Relaxed point defects in GeBeAs2 (P41212)

Each is one defect in a periodic cell, named by the atoms that it adds and removes. Nearby atoms may have rearranged, and its site needn't be the most stable one. Unless it was free, the lattice is the bulk crystal's, which may come from another functional.

One interstitial H atom (As32Be16Ge16H, charge +1), loosely relaxed in r2SCAN:
65
Lattice="6.6135 6.6135 -7.629 6.6135 -6.6135 -7.629 -6.6135 6.6135 -7.629" pbc="T T T"
Ge 5.508 5.416 -19.057
As 1.961 2.224 -17.26
As 8.576 2.221 -17.262
As 1.97 8.832 -17.257
Be 2.193 4.498 -17.157
Ge 4.428 8.728 -17.15
Ge 4.415 2.116 -17.149
Ge 11.037 2.118 -17.148
As 4.477 4.56 -17.053
As 1.174 5.337 -15.353
Ge 1.115 1.173 -15.26
As 7.774 5.262 -15.324
As 1.183 11.953 -15.343
Ge 7.713 1.217 -15.243
Be 5.486 5.379 -15.243
Ge 1.135 7.785 -15.246
As 5.26 1.071 -15.139
As 11.885 1.069 -15.143
As 5.247 7.66 -15.135
As 4.669 4.364 -13.438
Ge 2.216 4.477 -13.353
As 2.155 2.031 -13.256
Be 4.438 2.094 -13.336
Be 11.059 2.096 -13.347
Be 4.448 8.714 -13.334
As 8.776 2.015 -13.233
As 2.162 8.652 -13.24
Be 1.091 1.148 -11.517
As -1.17 1.25 -11.535
As 5.467 1.259 -11.533
Ge 5.531 5.434 -11.454
As -1.156 7.877 -11.524
Ge 5.523 -1.197 -11.424
Be 7.76 1.185 -11.426
Ge -1.108 5.431 -11.423
As 1.356 5.557 -11.374
Be 1.125 7.834 -11.442
As 1.358 -1.112 -11.335
As 7.979 -1.09 -11.328
As 2.026 1.874 -9.621
Be 2.197 -2.121 -9.525
Ge 4.507 2.146 -9.511
Be -4.42 4.496 -9.519
Be 2.312 4.858 -9.534
As 4.482 -2.047 -9.419
As -2.128 4.564 -9.417
As 4.518 4.585 -9.419
H 1.591 3.345 -9.319
As 1.182 5.377 -7.701
Be 5.503 -1.212 -7.616
Be -1.111 5.411 -7.619
Be 5.517 5.409 -7.593
Ge 1.085 1.066 -7.52
As 5.287 1.071 -7.502
As 4.683 -2.237 -5.807
As -1.925 4.379 -5.811
As 4.677 4.37 -5.808
Ge 2.222 -2.157 -5.683
Be 4.455 2.098 -5.707
Ge -4.385 4.482 -5.718
Ge 2.223 4.482 -5.706
As 2.172 2.028 -5.6
As -1.147 1.267 -3.898
Be 1.14 1.193 -3.795
As 1.371 -1.086 -3.693

One interstitial H atom (As32Be16Ge16H, charge -1), loosely relaxed in r2SCAN:
65
Lattice="6.6135 6.6135 -7.629 6.6135 -6.6135 -7.629 -6.6135 6.6135 -7.629" pbc="T T T"
Ge 5.532 5.428 -19.068
As 1.887 2.284 -17.294
As 8.649 2.258 -17.293
As 1.95 8.877 -17.276
Ge 4.34 2.11 -17.172
Ge 11.055 2.154 -17.215
Be 2.2 4.544 -17.165
Ge 4.408 8.734 -17.176
As 4.503 4.556 -17.053
As 1.193 5.393 -15.355
As 7.824 5.36 -15.357
As 1.126 11.972 -15.359
H 3.275 0.362 -15.328
Ge 1.079 1.211 -15.264
Ge 7.558 1.407 -15.257
Be 5.534 5.405 -15.259
Ge 1.11 7.841 -15.263
As 11.843 1.1 -15.175
As 5.264 7.689 -15.166
As 4.754 0.85 -15.141
As 4.681 4.366 -13.469
Be 4.429 8.716 -13.366
Be 4.336 2.095 -13.33
Be 11.061 2.13 -13.34
Ge 2.214 4.537 -13.337
As 2.142 8.687 -13.251
As 2.058 2.105 -13.215
As 8.817 2.052 -13.234
As 5.452 1.299 -11.562
Be 7.76 1.243 -11.463
As -1.164 1.262 -11.537
Ge 5.54 5.429 -11.459
As -1.153 7.911 -11.53
Ge 5.541 -1.149 -11.445
Be 1.103 1.24 -11.409
Ge -1.079 5.458 -11.446
Be 1.15 7.87 -11.425
As 1.384 -1.036 -11.342
As 7.999 -1.034 -11.34
As 1.381 5.592 -11.328
Be 2.232 -2.096 -9.56
As 1.95 2.281 -9.623
Ge 4.413 2.147 -9.543
Be -4.409 4.54 -9.524
Be 2.18 4.572 -9.508
As 4.475 4.595 -9.452
As 4.525 -2.009 -9.434
As -2.104 4.562 -9.433
As 1.211 5.509 -7.72
Be 5.524 -1.166 -7.624
Ge 1.12 1.197 -7.625
Be -1.03 5.358 -7.627
Be 5.457 5.442 -7.628
As 5.263 1.11 -7.526
As 4.703 -2.207 -5.828
As -1.923 4.38 -5.817
As 4.659 4.406 -5.821
Ge 2.239 -2.13 -5.701
Be 4.437 2.133 -5.72
Ge -4.397 4.523 -5.73
Ge 2.196 4.544 -5.743
As 2.148 2.083 -5.625
As -1.142 1.263 -3.958
Be 1.117 1.228 -3.835
As 1.393 -1.043 -3.706
